Relaxed structures from a DFT study of interstitial H in amorphous In-Zn oxide (In:Zn = 1:5)

They can include metastable forms and reference structures, such as a clean host or a free molecule. Learned potentials proposed many of the starting structures, and made any amorphous part.

A periodic cell (HIn12O78Zn60, charge +1), relaxed in HSE06:
151
Lattice="12.2896 0 0 0 12.2896 0 0 0 12.2896" pbc="T T T"
In 12.187 11.711 0.006
O 3.689 0.69 0.09
Zn 6.729 3.11 0.062
H 4.49 9.554 0.242
O 0.737 7.935 0.351
O 8.43 10.26 0.512
O 7.072 1.255 0.647
O 0.368 1.486 0.557
Zn 11.362 8.856 0.679
O 6.657 7.283 0.933
O 9.883 0.719 0.982
Zn 2.327 5.006 1.031
O 9.895 7.665 0.985
O 5.332 10.874 0.998
O 5.762 4.451 1.136
Zn 3.279 11.455 1.231
O 2.974 3.207 1.306
Zn 4.73 7.549 1.388
Zn 8.181 8.501 1.453
O 0.517 5.57 1.639
Zn 7.153 5.614 1.694
O 11.552 10.554 1.696
Zn 9.704 11.145 1.678
O 8.901 4.975 1.843
Zn 11.241 1.615 1.98
Zn 1.438 7.306 2.046
Zn 1.598 2.064 2.085
O 3.272 6.459 2.05
Zn 8.199 0.94 2.19
Zn 4.644 3.466 2.381
Zn 10.208 6.834 2.602
Zn 6.13 10.439 2.727
O 4.859 8.859 2.81
O 0.407 0.779 3.13
O 11.067 3.159 3.103
O 2.971 11.172 3.097
O 7.546 9.125 3.162
O 1.331 8.699 3.35
Zn 0.14 4.76 3.406
O 9.098 11.761 3.418
O 4.699 1.87 3.501
Zn 12.031 9.853 3.498
O 8.179 2.195 3.618
Zn 3.194 9.277 3.604
O 1.483 3.151 3.749
In 9.296 4.016 3.716
O 10.549 8.612 3.811
Zn 3.413 6.048 4
Zn 4.251 0.018 4.051
O 10.625 5.743 4.051
Zn 5.977 8.064 4.095
Zn 9.073 9.888 4.094
O 4.474 4.471 4.189
O 6.069 11.727 4.22
Zn 1.497 11.953 4.211
Zn 6.496 1.52 4.481
Zn 12.209 2.246 4.493
O 1.489 5.758 4.565
O 6.941 6.5 4.697
Zn 9.327 0.818 4.82
In 3.212 2.764 4.844
Zn 1.571 7.677 5.002
O 3.53 7.773 5.009
O 0.222 10.776 5.226
O 2.876 0.649 5.323
Zn 10.888 7.394 5.291
In 6.126 4.755 5.535
O 10.941 1.485 5.725
O 8.331 4.092 5.703
O 6.013 9.042 5.898
O 7.823 0.663 6.022
O 5.871 2.681 6.006
O 8.647 9.752 5.964
O 11.517 4.22 6.237
In 7.748 7.813 6.178
In 6.769 11.066 6.176
O 0.225 7.559 6.35
Zn 11.813 12.189 6.374
O 2.229 3.48 6.538
In 0.942 5.283 6.531
Zn 9.802 5.082 6.558
Zn 4.243 8.705 6.63
O 9.586 7.005 6.681
Zn 0.635 9.464 6.694
O 2.615 9.808 6.802
Zn 2.818 11.775 6.973
O 5.042 5.623 7.074
O 4.913 11.799 7.147
In 7.772 2.469 7.158
Zn 5.025 1.411 7.299
Zn 11.084 2.732 7.384
O 1.097 0.503 7.567
Zn 3.602 4.549 7.627
Zn 9.45 10.201 7.668
O 10.714 11.613 7.88
O 7.357 7.325 8.21
O 7.534 10.653 8.187
In 1.911 2.292 8.332
O 2.024 5.518 8.258
O 9.484 2.292 8.415
O 3.987 2.706 8.363
O 6.577 1.447 8.595
O 7.072 4.101 8.593
O 9.975 5.02 8.577
Zn 6.154 5.828 8.63
O 0.463 9.765 8.623
O 4.774 9.055 8.682
Zn 2.437 9.54 8.781
O 0.039 3.133 8.941
Zn 6.716 9.041 8.884
In 9.271 6.903 8.984
Zn 4.78 11.067 9.005
Zn 0.242 11.643 8.958
Zn 10.097 0.626 9.167
O 9.893 8.862 9.169
O 2.884 11.435 9.206
Zn 5.677 2.953 9.409
Zn 7.227 12.168 9.376
Zn 11.638 4.899 9.54
Zn 8.705 3.904 9.646
Zn 11.832 8.597 9.816
Zn 1.884 6.301 9.985
O 2.458 8.157 10.102
O 12.137 6.681 10.204
Zn 4.384 7.964 10.277
O 11.752 0.452 10.422
O 5.499 6.388 10.44
O 8.866 12.091 10.444
O 2.061 1.944 10.453
O 5.827 11.532 10.592
O 7.366 8.914 10.744
Zn 2.67 0.034 10.846
O 8.697 5.961 10.836
In 9.238 10.028 10.848
In 0.082 2.429 11.005
O 5.13 3.182 11.187
Zn 7.182 7.015 11.333
O 11.277 9.952 11.302
O 8.503 3.142 11.445
O 2.72 5.263 11.432
O 11.388 4.276 11.492
Zn 4.64 5.052 11.572
Zn 8.764 1.227 11.769
Zn 3.363 2.562 11.789
Zn 2.06 9.035 11.798
Zn 6.56 10.232 11.921
Zn 12.233 6.085 12.118
O 1.858 10.947 12.147
Zn 9.534 4.709 12.217
O 4.084 8.726 12.183
Zn 5.548 0.332 12.26

A periodic cell (HIn12O78Zn60, charge -1), relaxed in r2SCAN:
151
Lattice="12.2896 0 0 0 12.2896 0 0 0 12.2896" pbc="T T T"
Zn 9.562 5.1 0.018
Zn 5.797 0.111 0.095
O 3.908 0.521 0.145
Zn 6.894 3.27 0.268
O 0.807 8.074 0.331
O 7.215 1.306 0.557
O 0.598 1.498 0.619
O 10.465 7 0.591
Zn 11.239 8.846 0.59
O 9.172 9.641 0.697
O 10.24 0.533 0.756
Zn 2.376 5.122 0.866
O 6.573 7.24 0.967
O 6.468 10.763 1.03
O 3 3.351 1.147
Zn 4.637 7.702 1.238
Zn 2.838 11.753 1.338
Zn 7.627 8.835 1.424
O 0.646 5.612 1.608
O 6.112 4.18 1.735
O 11.659 10.502 1.697
Zn 9.788 11.163 1.738
Zn 11.322 1.638 1.916
O 8.823 5.266 1.958
O 3.305 6.526 2.001
Zn 1.419 7.371 2.016
Zn 1.775 2.104 2.192
Zn 7.752 0.871 2.346
Zn 6.972 5.807 2.292
Zn 4.588 3.3 2.385
Zn 10.171 6.804 2.453
O 4.778 9.022 2.691
O 11.075 3.223 2.929
Zn 6.117 10.499 2.888
H 6.148 1.317 2.963
O 3.661 1.725 3.109
O 2.827 11.211 3.124
O 0.323 0.817 3.222
Zn 0.157 4.829 3.32
O 7.426 8.996 3.346
O 1.3 8.659 3.437
O 8.935 11.725 3.36
Zn 3.106 9.317 3.486
Zn 12.008 9.821 3.464
In 9.312 4.048 3.623
O 8.47 2.147 3.651
O 10.477 8.546 3.655
O 1.329 3.253 3.768
Zn 3.391 5.949 3.891
O 10.704 5.736 3.998
Zn 9.032 9.834 4.045
Zn 4.158 0.1 4.058
Zn 5.649 8.035 4.112
O 4.353 4.305 4.21
Zn 1.388 11.989 4.294
O 6.772 6.38 4.36
O 5.85 11.613 4.415
Zn 6.655 1.373 4.545
Zn 12.053 2.338 4.468
O 1.542 5.781 4.592
Zn 9.404 0.778 4.769
In 2.992 2.74 4.886
O 3.663 7.729 4.922
Zn 1.692 7.673 5.089
Zn 10.919 7.349 5.158
O 0.085 10.768 5.229
O 2.806 0.62 5.436
In 6.106 4.62 5.4
O 8.271 4.084 5.702
O 10.911 1.508 5.773
O 5.859 2.529 5.914
O 5.988 8.952 5.905
O 7.864 0.604 6.011
In 7.731 7.77 5.961
O 8.64 9.758 5.951
O 11.505 4.174 6.239
O 0.189 7.558 6.3
In 6.74 10.998 6.251
Zn 11.749 12.2 6.421
Zn 9.788 5.037 6.512
In 0.907 5.291 6.534
O 9.552 6.965 6.515
O 2.183 3.48 6.643
Zn 0.526 9.463 6.638
Zn 4.214 8.641 6.653
O 2.562 9.75 6.732
O 5.117 5.547 6.966
Zn 2.773 11.737 7.011
In 7.813 2.429 7.188
O 4.882 11.779 7.176
Zn 5.014 1.393 7.32
Zn 11.13 2.729 7.476
O 1.032 0.503 7.604
Zn 3.623 4.577 7.595
Zn 9.409 10.208 7.682
O 10.626 11.655 7.925
O 2.169 5.776 8.094
O 7.365 7.302 8.059
O 7.486 10.616 8.245
In 1.965 2.233 8.393
O 4.06 2.757 8.401
O 9.508 2.304 8.482
O 9.97 5.019 8.534
Zn 6.234 5.772 8.515
O 0.372 9.804 8.544
O 6.582 1.382 8.617
O 7.108 4.03 8.62
O 4.761 8.984 8.61
Zn 2.331 9.536 8.709
In 9.271 6.921 8.899
Zn 6.712 8.938 8.877
O 0.14 3.198 8.978
Zn 4.742 10.979 8.959
Zn 0.165 11.659 9.002
O 9.809 8.888 9.163
O 2.844 11.411 9.155
Zn 10.053 0.637 9.281
Zn 5.759 2.882 9.51
Zn 7.169 12.104 9.494
Zn 11.583 4.897 9.598
Zn 8.715 3.976 9.757
Zn 1.708 6.409 9.837
Zn 11.776 8.665 9.813
O 12.043 6.748 10.102
O 2.359 8.226 10.051
Zn 4.265 7.867 10.178
O 5.487 6.356 10.279
O 11.771 0.579 10.403
O 2.215 1.891 10.502
O 5.669 11.459 10.587
O 8.806 12.084 10.551
O 8.598 5.975 10.722
O 7.266 8.888 10.79
Zn 2.78 12.261 10.845
In 9.128 9.994 10.925
In 0.23 2.509 11.101
Zn 4.398 4.987 11.061
O 2.587 5.36 11.228
O 11.268 10.021 11.196
O 5.253 3.29 11.297
Zn 7.099 6.947 11.388
O 11.454 4.318 11.496
O 8.636 3.281 11.585
Zn 5.785 9.842 11.738
Zn 2.18 9.117 11.812
Zn 8.926 1.335 11.863
Zn 3.557 2.405 11.878
O 4.191 8.777 11.963
O 1.812 11.046 12.109
Zn 12.139 6.227 12.153
In 12.081 11.758 12.266

A periodic cell (HIn12O78Zn60, charge -1), relaxed in HSE06:
151
Lattice="12.2896 0 0 0 12.2896 0 0 0 12.2896" pbc="T T T"
Zn 9.558 5.099 0.024
Zn 5.792 0.104 0.107
O 3.901 0.516 0.15
Zn 6.879 3.253 0.259
O 0.807 8.075 0.33
O 7.216 1.298 0.56
O 0.601 1.495 0.593
O 10.469 6.994 0.603
Zn 11.24 8.847 0.583
O 10.246 0.533 0.747
O 9.166 9.65 0.686
Zn 2.379 5.12 0.862
O 6.576 7.247 0.97
O 6.445 10.751 1.04
O 3.007 3.351 1.149
Zn 4.639 7.715 1.243
Zn 2.829 11.725 1.326
Zn 7.61 8.864 1.423
O 0.651 5.608 1.605
O 6.11 4.183 1.724
O 11.664 10.505 1.691
Zn 9.8 11.165 1.73
Zn 11.344 1.641 1.892
O 8.826 5.258 1.98
O 3.315 6.521 2.003
Zn 1.434 7.365 2.002
Zn 1.784 2.115 2.191
Zn 6.976 5.803 2.279
Zn 7.766 0.88 2.351
Zn 4.588 3.317 2.397
Zn 10.166 6.801 2.463
O 4.781 9.011 2.707
O 11.069 3.21 2.926
Zn 6.111 10.491 2.907
H 6.151 1.282 2.967
O 3.671 1.741 3.128
O 2.847 11.207 3.12
O 0.363 0.82 3.191
Zn 0.157 4.825 3.314
O 7.428 8.999 3.347
O 1.313 8.651 3.425
O 8.95 11.725 3.356
Zn 3.117 9.317 3.512
Zn 12.015 9.8 3.456
In 9.326 4.045 3.631
O 8.471 2.159 3.66
O 10.476 8.546 3.657
O 1.326 3.257 3.771
Zn 3.395 5.948 3.895
O 10.707 5.724 4
Zn 4.157 0.11 4.063
Zn 5.66 8.035 4.126
Zn 9.026 9.834 4.052
O 4.357 4.305 4.233
Zn 1.406 11.988 4.282
Zn 12.058 2.312 4.437
O 6.773 6.38 4.385
O 5.846 11.614 4.429
Zn 6.668 1.383 4.559
O 1.548 5.769 4.599
Zn 9.395 0.784 4.776
In 2.98 2.744 4.88
O 3.662 7.73 4.931
Zn 1.688 7.658 5.07
Zn 10.909 7.34 5.161
O 0.103 10.774 5.217
O 2.806 0.631 5.44
In 6.109 4.625 5.413
O 8.268 4.084 5.707
O 10.931 1.499 5.759
O 5.878 2.543 5.922
O 5.995 8.956 5.915
O 7.866 0.606 6.024
In 7.728 7.778 5.976
O 8.629 9.756 5.955
O 11.494 4.2 6.266
O 0.192 7.563 6.282
In 6.736 11.004 6.253
Zn 11.764 12.197 6.421
Zn 9.771 5.047 6.534
In 0.906 5.281 6.524
O 9.538 6.972 6.513
O 2.176 3.469 6.634
Zn 0.536 9.461 6.633
Zn 4.217 8.65 6.657
O 2.565 9.753 6.737
O 5.12 5.53 6.976
Zn 2.78 11.736 7.01
In 7.81 2.434 7.194
O 4.884 11.786 7.18
Zn 5.027 1.399 7.314
Zn 11.133 2.729 7.465
O 1.042 0.507 7.61
Zn 3.612 4.571 7.582
Zn 9.4 10.21 7.686
O 10.631 11.649 7.914
O 2.146 5.752 8.086
O 7.37 7.305 8.064
O 7.478 10.623 8.235
In 1.957 2.238 8.389
O 4.043 2.748 8.392
O 9.508 2.302 8.461
Zn 6.239 5.775 8.518
O 0.366 9.8 8.539
O 6.588 1.388 8.615
O 7.103 4.029 8.626
O 9.955 5.037 8.553
O 4.768 8.991 8.617
Zn 2.321 9.547 8.712
In 9.256 6.925 8.919
Zn 6.717 8.945 8.876
O 0.14 3.188 8.978
Zn 4.733 10.982 8.96
Zn 0.165 11.657 8.994
O 9.794 8.882 9.173
O 2.842 11.41 9.165
Zn 10.055 0.632 9.265
Zn 5.741 2.881 9.495
Zn 7.165 12.105 9.491
Zn 11.572 4.89 9.606
Zn 8.703 3.982 9.763
Zn 1.711 6.408 9.83
Zn 11.767 8.661 9.806
O 2.362 8.225 10.04
O 12.049 6.74 10.104
Zn 4.264 7.877 10.18
O 5.485 6.362 10.278
O 11.769 0.574 10.4
O 2.208 1.897 10.493
O 8.81 12.081 10.537
O 5.668 11.468 10.585
O 8.592 5.986 10.733
O 7.271 8.904 10.79
Zn 2.765 12.27 10.849
In 9.13 10.001 10.928
In 0.227 2.498 11.085
Zn 4.409 4.994 11.067
O 2.599 5.37 11.23
O 11.259 10.021 11.194
O 5.241 3.287 11.285
Zn 7.091 6.966 11.386
O 11.461 4.295 11.493
O 8.631 3.28 11.586
Zn 5.779 9.852 11.728
Zn 2.174 9.111 11.799
Zn 8.919 1.328 11.864
Zn 3.55 2.398 11.88
O 4.188 8.781 11.963
O 1.796 11.043 12.101
Zn 12.135 6.226 12.155
In 12.074 11.755 12.257

A periodic cell (HIn12O78Zn60, charge -1), relaxed in r2SCAN:
151
Lattice="12.2896 0 0 0 12.2896 0 0 0 12.2896" pbc="T T T"
Zn 5.739 0.166 0.109
Zn 6.808 3.211 0.098
O 3.845 0.537 0.174
O 0.863 8.052 0.344
O 0.373 1.519 0.59
O 10.515 7.029 0.613
Zn 11.308 8.832 0.59
O 7.129 1.354 0.687
O 9.215 9.606 0.705
O 9.984 0.548 0.918
Zn 2.385 5.049 0.974
O 6.627 7.238 1.002
O 6.517 10.845 0.992
O 5.702 4.51 1.07
O 2.957 3.198 1.299
Zn 4.679 7.72 1.281
Zn 2.828 11.658 1.294
Zn 7.682 8.804 1.441
O 0.642 5.569 1.666
O 11.744 10.516 1.687
O 8.876 5.135 1.802
Zn 9.867 11.034 1.797
Zn 11.173 1.617 1.988
O 3.32 6.546 2.02
Zn 1.448 7.353 2.03
Zn 1.504 2.177 2.119
Zn 6.996 5.611 2.065
Zn 8.154 0.731 2.182
Zn 4.653 3.499 2.358
Zn 10.2 6.724 2.43
O 4.831 9.079 2.717
Zn 6.189 10.578 2.844
O 10.962 3.173 3.067
O 2.861 11.263 3.109
O 0.333 0.86 3.179
O 7.474 9.117 3.322
H 6.979 4.496 3.431
Zn 0.109 4.85 3.412
O 1.345 8.689 3.415
O 9.1 11.701 3.429
O 4.655 1.896 3.476
Zn 3.153 9.344 3.522
Zn 12.042 9.815 3.479
O 8.209 2.055 3.586
In 9.132 4.017 3.618
O 10.532 8.552 3.668
O 1.391 3.235 3.775
Zn 3.397 6.09 3.944
O 10.614 5.732 4.02
Zn 4.194 0.065 4.062
Zn 5.776 8.155 4.129
Zn 9.091 9.809 4.108
O 4.365 4.474 4.16
O 6.024 11.836 4.281
Zn 1.376 12.022 4.271
Zn 6.485 1.576 4.435
Zn 12.091 2.386 4.541
O 1.517 5.817 4.603
O 6.832 6.643 4.704
Zn 9.327 0.821 4.811
In 3.153 2.804 4.83
O 3.631 7.835 4.953
Zn 1.658 7.724 5.096
Zn 10.895 7.362 5.188
O 0.114 10.795 5.225
O 2.81 0.678 5.324
In 6.169 4.745 5.353
O 8.376 4.059 5.719
O 10.892 1.519 5.766
O 5.987 9.157 5.915
O 5.892 2.669 5.983
O 8.683 9.796 5.995
O 7.88 0.654 6.077
In 7.725 7.871 6.136
O 11.571 4.179 6.209
In 6.789 11.122 6.227
O 0.189 7.588 6.323
Zn 11.733 12.216 6.408
Zn 9.852 5.08 6.477
O 2.24 3.491 6.576
In 0.966 5.3 6.567
O 9.585 7.008 6.613
Zn 4.238 8.77 6.646
Zn 0.54 9.494 6.67
O 2.559 9.819 6.75
O 5.127 5.557 6.992
Zn 2.761 11.799 6.968
O 4.864 11.825 7.111
In 7.8 2.481 7.185
Zn 5.037 1.433 7.282
Zn 11.093 2.767 7.456
O 1.046 0.523 7.57
Zn 3.662 4.561 7.606
Zn 9.427 10.211 7.736
O 10.66 11.65 7.932
O 2.142 5.637 8.224
O 7.347 7.338 8.171
O 7.497 10.648 8.258
In 1.954 2.274 8.367
O 4.027 2.72 8.378
O 9.506 2.31 8.488
O 10.024 5.014 8.526
O 6.581 1.399 8.603
O 7.113 4.064 8.634
Zn 6.195 5.787 8.573
O 4.756 9.022 8.642
O 0.41 9.802 8.583
Zn 2.376 9.536 8.739
In 9.289 6.911 8.9
Zn 6.701 9.006 8.929
Zn 4.742 11.037 8.918
O 0.118 3.197 8.951
Zn 0.197 11.669 8.987
O 2.842 11.439 9.144
O 9.846 8.878 9.199
Zn 10.021 0.628 9.251
Zn 5.721 2.918 9.445
Zn 7.149 12.133 9.497
Zn 11.65 4.947 9.571
Zn 8.75 3.96 9.709
Zn 11.827 8.632 9.832
Zn 1.863 6.311 10.002
O 2.42 8.185 10.056
O 12.163 6.731 10.164
Zn 4.324 7.837 10.214
O 11.721 0.546 10.402
O 5.533 6.336 10.383
O 2.137 1.895 10.51
O 5.634 11.502 10.584
O 8.795 12.076 10.557
O 8.649 5.974 10.732
O 7.284 8.922 10.831
Zn 2.799 12.284 10.829
In 9.154 9.989 10.942
In 0.139 2.492 11.036
O 5.178 3.117 11.217
O 11.292 10.014 11.214
O 2.788 5.292 11.39
Zn 7.163 6.977 11.394
O 8.586 3.215 11.512
O 11.434 4.32 11.477
Zn 4.693 5.025 11.587
Zn 5.796 9.892 11.747
Zn 8.821 1.309 11.82
Zn 2.224 9.091 11.805
Zn 3.472 2.447 11.866
O 4.229 8.793 11.999
O 1.806 11.03 12.064
Zn 9.607 5.018 12.241
Zn 12.161 6.209 12.187
In 12.084 11.751 12.249

A periodic cell (HIn12O78Zn60, charge -1), relaxed in HSE06:
151
Lattice="12.2896 0 0 0 12.2896 0 0 0 12.2896" pbc="T T T"
Zn 5.743 0.148 0.115
Zn 6.794 3.191 0.088
O 3.85 0.533 0.177
O 0.858 8.059 0.344
O 0.368 1.504 0.575
O 10.515 7.034 0.625
Zn 11.302 8.838 0.589
O 7.123 1.344 0.687
O 9.209 9.627 0.694
O 9.951 0.578 0.942
Zn 2.391 5.056 0.965
O 6.631 7.249 0.997
O 6.487 10.815 0.998
O 5.706 4.5 1.067
O 2.961 3.203 1.295
Zn 4.686 7.731 1.287
Zn 2.844 11.637 1.288
Zn 7.659 8.845 1.431
O 0.647 5.567 1.66
O 11.746 10.532 1.68
O 8.88 5.124 1.814
Zn 9.874 11.049 1.787
Zn 11.189 1.621 1.977
Zn 7.003 5.606 2.035
O 3.327 6.546 2.021
Zn 1.459 7.35 2.017
Zn 1.506 2.191 2.109
Zn 8.193 0.776 2.183
Zn 4.649 3.514 2.371
Zn 10.186 6.724 2.438
O 4.833 9.067 2.735
Zn 6.18 10.571 2.861
O 10.953 3.17 3.068
O 2.882 11.26 3.108
O 0.354 0.865 3.163
O 7.476 9.12 3.32
Zn 0.107 4.85 3.405
O 1.352 8.686 3.404
O 9.115 11.701 3.43
O 4.644 1.911 3.495
H 6.98 4.502 3.454
Zn 3.16 9.341 3.545
Zn 12.046 9.802 3.474
O 8.209 2.07 3.6
In 9.137 4.021 3.631
O 10.528 8.56 3.67
O 1.389 3.236 3.773
Zn 3.397 6.091 3.946
O 10.612 5.73 4.023
Zn 4.192 0.082 4.071
Zn 5.797 8.162 4.145
Zn 9.083 9.816 4.114
O 4.363 4.474 4.178
O 6.02 11.842 4.288
Zn 1.391 12.023 4.257
Zn 6.485 1.581 4.445
Zn 12.086 2.367 4.517
O 1.518 5.807 4.608
O 6.833 6.647 4.745
Zn 9.316 0.819 4.82
In 3.139 2.81 4.825
O 3.626 7.832 4.963
Zn 1.653 7.711 5.077
Zn 10.886 7.363 5.19
O 0.133 10.801 5.218
O 2.805 0.689 5.328
In 6.169 4.747 5.36
O 8.383 4.057 5.724
O 10.903 1.51 5.761
O 5.995 9.166 5.927
O 5.911 2.679 5.99
O 8.675 9.789 6.001
O 7.873 0.653 6.086
O 11.566 4.198 6.232
In 7.728 7.875 6.151
In 6.785 11.126 6.229
O 0.191 7.596 6.305
Zn 11.746 12.213 6.408
Zn 9.842 5.09 6.492
O 2.234 3.479 6.571
In 0.968 5.287 6.554
O 9.581 7.017 6.624
Zn 4.243 8.772 6.647
Zn 0.551 9.492 6.667
O 2.564 9.82 6.755
O 5.129 5.537 6.999
Zn 2.765 11.798 6.968
O 4.866 11.832 7.11
In 7.799 2.483 7.186
Zn 5.05 1.439 7.277
Zn 11.096 2.765 7.449
O 1.055 0.527 7.58
Zn 3.652 4.553 7.596
Zn 9.421 10.211 7.739
O 10.666 11.643 7.926
O 2.124 5.62 8.208
O 7.356 7.34 8.175
O 7.492 10.654 8.249
In 1.948 2.276 8.367
O 4.01 2.708 8.371
O 9.506 2.306 8.473
O 10.015 5.027 8.541
O 6.587 1.402 8.6
O 7.109 4.058 8.633
Zn 6.204 5.787 8.568
O 4.764 9.024 8.647
O 0.407 9.796 8.582
Zn 2.371 9.543 8.74
In 9.281 6.913 8.912
Zn 6.709 9.009 8.926
Zn 4.735 11.033 8.911
O 0.119 3.183 8.957
Zn 0.196 11.666 8.98
Zn 10.027 0.623 9.24
O 9.837 8.872 9.21
O 2.843 11.436 9.153
Zn 5.708 2.912 9.431
Zn 7.148 12.131 9.492
Zn 11.634 4.933 9.586
Zn 8.74 3.959 9.705
Zn 11.821 8.626 9.829
Zn 1.86 6.309 9.985
O 2.423 8.179 10.044
O 12.165 6.72 10.169
Zn 4.325 7.84 10.213
O 11.723 0.535 10.409
O 5.535 6.338 10.377
O 2.132 1.897 10.509
O 8.8 12.074 10.547
O 5.634 11.505 10.576
O 8.651 5.982 10.738
Zn 2.799 -0.001 10.833
O 7.293 8.935 10.826
In 9.158 9.994 10.943
In 0.138 2.476 11.029
O 5.171 3.119 11.204
O 11.288 10.016 11.213
O 2.793 5.303 11.384
Zn 7.16 6.989 11.388
O 8.577 3.212 11.506
O 11.435 4.292 11.48
Zn 4.695 5.023 11.57
Zn 5.789 9.892 11.726
Zn 8.807 1.303 11.817
Zn 2.224 9.075 11.794
Zn 3.474 2.441 11.868
O 4.227 8.79 11.997
O 1.812 11.023 12.063
Zn 9.598 5.001 12.241
Zn 12.149 6.215 12.193
In 12.106 11.734 12.24

A periodic cell (HIn12O78Zn60, charge -1), relaxed in r2SCAN:
151
Lattice="12.2896 0 0 0 12.2896 0 0 0 12.2896" pbc="T T T"
Zn 9.579 5.021 0.02
Zn 5.774 12.284 0.057
Zn 6.792 3.272 0.234
O 0.844 8.046 0.475
O 7.081 1.264 0.571
O 0.465 1.508 0.571
O 10.483 7.011 0.613
Zn 11.274 8.818 0.608
O 9.088 9.678 0.71
Zn 2.397 4.974 0.869
O 9.883 0.706 1.008
O 6.562 7.151 0.988
O 6.196 10.611 1.123
Zn 4.607 7.474 1.188
Zn 3.03 11.626 1.236
O 3.021 3.151 1.307
Zn 7.601 8.732 1.385
O 0.679 5.52 1.649
O 11.68 10.556 1.69
Zn 9.829 11.139 1.722
O 6.182 4.136 1.81
Zn 11.288 1.672 1.909
O 8.879 5.161 1.973
O 3.33 6.349 1.999
Zn 8.208 1.132 2.082
Zn 1.507 7.278 2.14
H 5.125 9.649 2.053
Zn 1.646 2.108 2.218
Zn 7.037 5.762 2.346
Zn 10.246 6.654 2.441
Zn 4.615 3.388 2.502
O 4.608 8.999 2.603
Zn 6.915 10.917 2.896
O 11.078 3.182 3.035
O 0.389 0.842 3.141
Zn 2.967 9.987 3.113
O 7.399 9.027 3.299
O 8.835 11.578 3.342
Zn 0.22 4.801 3.395
O 1.488 8.802 3.392
Zn 12.042 9.691 3.42
Zn 4.178 12.198 3.424
O 10.545 8.448 3.574
O 4.477 1.776 3.669
O 8.116 2.135 3.65
In 9.291 3.994 3.709
O 1.494 3.125 3.939
Zn 3.4 5.944 3.949
O 10.735 5.666 4.035
Zn 5.642 8.169 4.109
Zn 9.118 9.637 4.059
O 4.422 4.374 4.294
O 6.867 6.415 4.345
O 5.956 11.807 4.263
Zn 1.098 11.881 4.256
O 1.506 5.948 4.488
Zn 6.389 1.475 4.554
Zn 12.094 2.394 4.598
O 2.854 11.368 4.63
Zn 9.178 0.711 4.725
O 3.869 7.568 4.952
In 3.215 2.769 5.125
Zn 10.951 7.291 5.147
Zn 1.949 7.944 5.138
O 12.139 10.73 5.236
O 10.721 1.466 5.532
In 6.169 4.721 5.462
O 8.371 4.087 5.702
O 6.062 8.921 5.92
O 8.699 9.681 5.933
In 7.761 7.675 6.021
O 7.798 0.579 6.079
O 5.948 2.677 6.084
O 0.241 7.641 6.173
In 6.829 10.931 6.179
O 11.646 4.087 6.29
Zn 11.502 12.24 6.374
In 0.929 5.469 6.474
O 9.616 6.904 6.528
Zn 9.922 4.961 6.575
Zn 3.18 11.435 6.55
O 3.241 1.282 6.718
O 2.337 3.853 6.68
Zn 4.351 8.265 6.748
Zn 0.452 9.503 6.662
O 2.573 9.469 6.711
O 5.25 5.862 6.96
O 5.059 11.545 7.14
Zn 5.097 1.231 7.239
In 7.867 2.42 7.206
O 0.486 1.07 7.592
Zn 11.421 2.61 7.612
Zn 3.642 5.048 7.606
Zn 9.426 10.129 7.691
O 10.567 11.614 7.926
O 2.155 6.241 7.993
O 7.458 7.284 8.129
O 7.542 10.549 8.248
In 2.171 2.39 8.299
O 9.605 2.294 8.466
O 0.37 9.932 8.544
O 6.479 1.372 8.625
O 7.183 4.013 8.613
O 10.032 5.014 8.578
Zn 6.312 5.752 8.581
O 4.783 8.857 8.639
Zn 2.308 9.487 8.654
Zn 0.269 11.845 8.846
O 3.974 3.609 8.9
Zn 6.73 8.909 8.898
Zn 4.669 10.857 8.922
In 9.341 6.901 8.989
O 2.778 11.425 8.968
O 0.347 3.415 9.079
O 9.848 8.878 9.205
Zn 10.05 0.594 9.275
Zn 7.117 12.047 9.418
Zn 5.756 2.935 9.483
Zn 11.633 4.966 9.664
Zn 8.781 3.945 9.756
Zn 1.654 6.455 9.835
Zn 11.817 8.761 9.817
O 2.322 8.277 10.099
O 11.998 6.835 10.156
Zn 4.208 7.763 10.191
O 5.401 6.237 10.282
O 11.754 0.569 10.418
O 2.259 1.845 10.44
O 5.658 11.325 10.541
O 8.754 12.059 10.539
Zn 4.102 4.742 10.587
Zn 2.807 12.226 10.696
O 8.591 5.926 10.765
O 7.282 8.792 10.824
In 9.112 9.962 10.93
In 0.275 2.527 11.023
O 2.411 5.298 11.242
O 5.233 3.26 11.324
O 11.253 10.018 11.269
Zn 7.01 6.811 11.376
O 11.408 4.321 11.545
O 8.565 3.233 11.568
Zn 8.788 1.32 11.736
Zn 5.772 9.724 11.687
Zn 3.586 2.361 11.884
Zn 2.192 9.063 11.884
O 4.2 8.654 11.992
O 1.879 11.018 12.029
Zn 12.172 6.206 12.216
In 12.194 11.728 12.215
O 3.924 0.486 12.279
